Relaxed structures: Pmc21 AlGaN2(010) [wurtzite (10-10)] on P4/mbm KAlF4(001)

5 cells of AlGaN2(010) on 3 of KAlF4(001), with [001] along [100]; the film is strained by −2.1% and −4.9% in the plane and +2.4% along its normal. The learned potential PET-MAD placed the film on the substrate, for up to three pairs of terminations. DFT then relaxed up to 6 Å on each side of the interface, with the rest of the substrate held and the rest of the film rigid, and the same atoms of each slab alone.

The interface (58 Al, 72 F, 40 Ga, 18 K and 80 N atoms), relaxed in r2SCAN+rVV10:
268
Lattice="4.9816 0 0 0 14.9447 0 0 0 53.76" pbc="T T F"
K 4.971 2.484 6.89
K 4.971 7.466 6.89
K 4.971 12.448 6.89
F 2.482 2.501 7.545
F 4.96 4.974 7.545
F 2.482 7.482 7.545
F 4.96 9.956 7.545
F 2.482 12.464 7.545
F 4.96 14.937 7.545
Al 4.971 0 9.317
F 1.517 0.964 9.314
F 4.023 1.542 9.315
Al 2.48 2.493 9.317
F 0.935 3.437 9.317
F 3.441 4.021 9.337
Al 4.971 4.981 9.317
F 1.517 5.946 9.314
F 4.023 6.524 9.315
Al 2.48 7.474 9.317
F 0.935 8.418 9.317
F 3.441 9.003 9.337
Al 4.971 9.963 9.317
F 1.517 10.927 9.314
F 4.023 11.505 9.315
Al 2.48 12.456 9.317
F 0.935 13.4 9.317
F 3.441 13.985 9.337
F 4.978 0.007 11.088
F 2.476 2.484 11.088
F 4.978 4.989 11.088
F 2.476 7.465 11.088
F 4.978 9.97 11.088
F 2.476 12.447 11.088
K 2.491 0 12.399
K 0 2.491 12.399
K 2.491 4.982 12.399
K 0 7.472 12.399
K 2.491 9.963 12.399
K 0 12.454 12.399
F 0 0 13.692
F 2.491 2.491 13.692
F 0 4.982 13.692
F 2.491 7.472 13.692
F 0 9.963 13.692
F 2.491 12.454 13.692
Al 0 0 15.461
F 1.546 0.945 15.461
F 4.037 1.546 15.461
Al 2.491 2.491 15.461
F 0.945 3.436 15.461
F 3.436 4.037 15.461
Al 0 4.982 15.461
F 1.546 5.926 15.461
F 4.037 6.527 15.461
Al 2.491 7.472 15.461
F 0.945 8.417 15.461
F 3.436 9.018 15.461
Al 0 9.963 15.461
F 1.546 10.908 15.461
F 4.037 11.509 15.461
Al 2.491 12.454 15.461
F 0.945 13.399 15.461
F 3.436 14 15.461
F 0 0 17.229
F 2.491 2.491 17.229
F 0 4.982 17.229
F 2.491 7.472 17.229
F 0 9.963 17.229
F 2.491 12.454 17.229
K 2.491 0 18.523
K 0 2.491 18.523
K 2.491 4.982 18.523
K 0 7.472 18.523
K 2.491 9.963 18.523
K 0 12.454 18.523
F 2.315 2.624 19.83
F 2.318 12.55 19.825
F 0.145 14.841 19.818
F 0.147 4.907 19.866
F 2.316 7.576 19.887
F 0.136 9.833 19.86
F 4.032 1.577 21.292
F 4.035 11.537 21.311
F 4.031 6.564 21.382
F 3.448 4.094 21.535
F 3.452 14.053 21.496
Al 0.002 0.057 21.571
F 1.534 1.02 21.601
Al 2.511 2.546 21.581
Al 4.979 5.041 21.626
Al 2.506 7.523 21.647
F 3.444 9.075 21.576
Al 4.979 10.015 21.614
F 1.533 10.98 21.635
Al 2.513 12.5 21.576
F 1.531 5.997 21.695
F 0.992 3.529 21.848
F 0.997 13.496 21.817
F 0.991 8.518 21.882
F 4.84 0.201 23.345
F 2.751 2.438 23.313
F 2.752 12.443 23.311
F 4.82 5.15 23.408
F 2.727 7.45 23.388
F 4.834 10.194 23.388
K 2.358 14.908 23.862
K 2.332 4.888 23.967
K 2.342 9.991 23.96
N 1.72 2.992 26.442
N 1.721 11.934 26.442
N 1.72 5.959 26.462
N 1.719 8.966 26.464
N 1.719 14.935 26.476
Ga 4.914 2.981 26.624
Ga 4.912 5.969 26.62
Ga 4.914 8.956 26.64
Ga 4.913 11.942 26.616
Ga 4.914 14.937 26.643
Al 2.261 1.498 27.312
Al 2.256 4.472 27.341
Al 2.265 7.461 27.301
Al 2.256 10.456 27.341
Al 2.261 13.427 27.313
N 4.119 1.489 27.431
N 4.117 4.475 27.429
N 4.121 7.46 27.429
N 4.116 10.453 27.433
N 4.12 13.435 27.427
N 1.654 1.488 29.142
N 1.655 7.463 29.138
N 1.654 13.438 29.142
Al 4.782 1.486 29.23
N 1.651 4.473 29.155
Al 4.779 4.474 29.23
Al 4.783 7.461 29.228
N 1.651 10.453 29.155
Al 4.779 10.452 29.233
Al 4.782 13.438 29.228
N 4.2 2.979 30.146
Ga 2.27 5.973 30.148
N 4.2 5.968 30.146
Ga 2.27 8.953 30.148
N 4.2 8.955 30.145
N 4.199 11.946 30.146
Ga 2.269 14.936 30.143
N 4.201 14.934 30.143
Ga 2.27 2.978 30.151
Ga 2.27 11.949 30.151
N 1.717 2.983 32.004
Ga 4.77 2.978 31.99
N 1.717 5.971 32.004
Ga 4.77 5.967 31.99
N 1.717 8.96 32.004
Ga 4.77 8.956 31.99
N 1.717 11.949 32.004
Ga 4.77 11.945 31.99
N 1.717 14.938 32.004
Ga 4.77 14.934 31.99
Al 2.284 1.487 32.944
Al 2.284 4.476 32.944
Al 2.284 7.465 32.944
Al 2.284 10.454 32.944
Al 2.284 13.443 32.944
N 4.145 1.48 33.002
N 4.145 4.469 33.002
N 4.145 7.458 33.002
N 4.145 10.447 33.002
N 4.145 13.436 33.002
N 1.653 1.481 34.706
N 1.653 4.47 34.706
N 1.653 7.459 34.706
N 1.653 10.447 34.706
N 1.653 13.436 34.706
Al 4.774 1.487 34.764
Al 4.774 4.476 34.764
Al 4.774 7.465 34.764
Al 4.774 10.454 34.764
Al 4.774 13.443 34.764
Ga 2.278 2.979 35.719
N 4.207 2.983 35.705
Ga 2.278 5.968 35.719
N 4.207 5.972 35.705
Ga 2.278 8.957 35.719
N 4.207 8.961 35.705
Ga 2.278 11.946 35.719
N 4.207 11.95 35.705
Ga 2.278 14.935 35.719
N 4.207 14.939 35.705
N 1.717 2.983 37.567
Ga 4.77 2.978 37.554
N 1.717 5.971 37.567
Ga 4.77 5.967 37.554
N 1.717 8.96 37.567
Ga 4.77 8.956 37.554
N 1.717 11.949 37.567
Ga 4.77 11.945 37.554
N 1.717 14.938 37.567
Ga 4.77 14.934 37.554
Al 2.284 1.487 38.508
Al 2.284 4.476 38.508
Al 2.284 7.465 38.508
Al 2.284 10.454 38.508
Al 2.284 13.443 38.508
N 4.145 1.48 38.566
N 4.145 4.469 38.566
N 4.145 7.458 38.566
N 4.145 10.447 38.566
N 4.145 13.436 38.566
N 1.653 1.481 40.27
Al 4.774 1.487 40.328
N 1.653 4.47 40.27
Al 4.774 4.476 40.328
N 1.653 7.459 40.27
Al 4.774 7.465 40.328
N 1.653 10.447 40.27
Al 4.774 10.454 40.328
N 1.653 13.436 40.27
Al 4.774 13.443 40.328
Ga 2.278 2.979 41.283
N 4.207 2.983 41.268
Ga 2.278 5.968 41.283
N 4.207 5.972 41.268
Ga 2.278 8.957 41.283
N 4.207 8.961 41.268
Ga 2.278 11.946 41.283
N 4.207 11.95 41.268
Ga 2.278 14.935 41.283
N 4.207 14.939 41.268
N 1.709 2.978 43.122
Ga 4.757 2.98 43.126
N 1.709 5.967 43.122
Ga 4.757 5.969 43.126
N 1.709 8.956 43.122
Ga 4.757 8.958 43.126
N 1.709 11.945 43.122
Ga 4.757 11.947 43.126
N 1.709 14.934 43.122
Ga 4.757 14.936 43.126
Al 2.295 1.484 44.024
Al 2.295 4.473 44.024
Al 2.295 7.462 44.024
Al 2.295 10.451 44.024
Al 2.295 13.44 44.024
N 4.147 1.486 44.137
N 4.147 4.475 44.137
N 4.147 7.464 44.137
N 4.147 10.453 44.137
N 4.147 13.442 44.137
N 1.639 1.483 45.822
N 1.639 4.472 45.822
N 1.639 7.461 45.822
N 1.639 10.45 45.822
N 1.639 13.439 45.822
Al 4.77 1.484 45.967
Al 4.77 4.473 45.967
Al 4.77 7.462 45.967
Al 4.77 10.451 45.967
Al 4.77 13.44 45.967
Ga 2.459 2.978 46.582
Ga 2.459 5.967 46.582
Ga 2.459 8.956 46.582
Ga 2.459 11.945 46.582
Ga 2.459 14.934 46.582
N 4.233 2.978 46.836
N 4.233 5.967 46.836
N 4.233 8.956 46.836
N 4.233 11.945 46.836
N 4.233 14.934 46.836

The strained slab of Pmc21 AlGaN2(010) [wurtzite (10-10)] alone (40 Al, 40 Ga and 80 N atoms), relaxed in r2SCAN+rVV10:
160
Lattice="4.9816 0 0 0 14.9447 0 0 0 33.6" pbc="T T F"
N 1.698 2.982 6.597
N 1.697 5.971 6.596
N 1.697 8.96 6.597
N 1.698 11.949 6.597
N 1.698 14.938 6.597
Ga 4.903 2.982 6.838
Ga 4.903 5.971 6.838
Ga 4.903 8.96 6.838
Ga 4.903 11.949 6.838
Ga 4.903 14.938 6.838
Al 2.239 1.488 7.461
Al 2.239 4.477 7.461
Al 2.239 7.466 7.461
Al 2.239 10.455 7.461
Al 2.239 13.443 7.461
N 4.091 1.488 7.611
N 4.091 4.477 7.611
N 4.091 7.465 7.611
N 4.091 10.454 7.611
N 4.091 13.443 7.611
N 1.623 1.488 9.3
N 1.623 4.477 9.3
N 1.623 7.466 9.3
N 1.623 10.455 9.3
N 1.623 13.444 9.3
Al 4.752 1.488 9.406
Al 4.752 4.476 9.406
Al 4.752 7.465 9.406
Al 4.752 10.454 9.406
Al 4.752 13.443 9.406
Ga 2.238 2.983 10.307
N 4.168 2.982 10.314
Ga 2.238 5.972 10.307
N 4.168 5.971 10.314
Ga 2.238 8.961 10.307
N 4.168 8.96 10.314
Ga 2.238 11.95 10.307
N 4.168 11.949 10.314
Ga 2.238 14.939 10.307
N 4.168 14.938 10.314
N 1.685 2.986 12.168
Ga 4.739 2.982 12.154
N 1.685 5.975 12.168
Ga 4.739 5.971 12.154
N 1.685 8.964 12.168
Ga 4.739 8.96 12.154
Ga 4.739 11.949 12.154
N 1.685 11.953 12.168
N 1.685 14.942 12.168
Ga 4.739 14.938 12.154
Al 2.253 1.491 13.109
Al 2.253 4.48 13.109
Al 2.253 7.469 13.109
Al 2.253 10.458 13.109
Al 2.253 13.446 13.109
N 4.114 1.484 13.166
N 4.114 4.473 13.166
N 4.114 7.462 13.166
N 4.114 10.451 13.166
N 4.114 13.439 13.166
N 1.622 1.484 14.87
Al 4.742 1.491 14.929
N 1.622 4.473 14.87
Al 4.742 4.48 14.929
N 1.622 7.462 14.87
Al 4.742 7.469 14.929
N 1.622 10.451 14.87
Al 4.742 10.458 14.929
N 1.622 13.44 14.87
Al 4.742 13.447 14.929
Ga 2.247 2.983 15.883
N 4.175 2.987 15.869
Ga 2.247 5.972 15.883
N 4.175 5.976 15.869
Ga 2.247 8.961 15.883
N 4.175 8.964 15.869
Ga 2.247 11.95 15.883
N 4.175 11.953 15.869
Ga 2.247 14.939 15.883
N 4.175 14.942 15.869
N 1.685 2.986 17.732
Ga 4.739 2.982 17.718
N 1.685 5.975 17.732
Ga 4.739 5.971 17.718
N 1.685 8.964 17.732
Ga 4.739 8.96 17.718
Ga 4.739 11.949 17.718
N 1.685 11.953 17.732
N 1.685 14.942 17.732
Ga 4.739 14.938 17.718
Al 2.253 1.491 18.672
N 4.114 1.484 18.73
Al 2.253 4.48 18.672
N 4.114 4.473 18.73
Al 2.253 7.469 18.672
N 4.114 7.462 18.73
Al 2.253 10.458 18.672
N 4.114 10.451 18.73
Al 2.253 13.446 18.672
N 4.114 13.439 18.73
N 1.622 1.484 20.434
N 1.622 4.473 20.434
N 1.622 7.462 20.434
N 1.622 10.451 20.434
N 1.622 13.44 20.434
Al 4.742 1.491 20.492
Al 4.742 4.48 20.492
Al 4.742 7.469 20.492
Al 4.742 10.458 20.492
Al 4.742 13.447 20.492
Ga 2.247 2.983 21.447
N 4.175 2.987 21.433
Ga 2.247 5.972 21.447
N 4.175 5.976 21.433
Ga 2.247 8.961 21.447
N 4.175 8.964 21.433
Ga 2.247 11.95 21.447
N 4.175 11.953 21.433
Ga 2.247 14.939 21.447
N 4.175 14.942 21.433
N 1.677 2.982 23.287
Ga 4.726 2.984 23.29
N 1.677 5.971 23.287
Ga 4.726 5.973 23.29
N 1.677 8.96 23.287
Ga 4.726 8.962 23.29
N 1.677 11.949 23.287
Ga 4.726 11.951 23.29
N 1.677 14.938 23.287
Ga 4.726 14.94 23.29
Al 2.264 1.488 24.188
Al 2.264 4.477 24.188
Al 2.264 7.466 24.188
Al 2.264 10.455 24.188
Al 2.264 13.444 24.188
N 4.115 1.49 24.301
N 4.115 4.479 24.301
N 4.115 7.468 24.301
N 4.115 10.457 24.301
N 4.115 13.446 24.301
N 1.607 1.487 25.986
N 1.607 4.476 25.986
N 1.607 7.465 25.986
N 1.607 10.454 25.986
N 1.607 13.443 25.986
Al 4.739 1.488 26.131
Al 4.739 4.477 26.131
Al 4.739 7.466 26.131
Al 4.739 10.455 26.131
Al 4.739 13.444 26.131
Ga 2.427 2.982 26.746
Ga 2.427 5.971 26.746
Ga 2.427 8.959 26.746
Ga 2.427 11.948 26.746
Ga 2.427 14.937 26.746
N 4.202 2.982 27
N 4.202 5.971 27
N 4.202 8.96 27
N 4.202 11.949 27
N 4.202 14.938 27
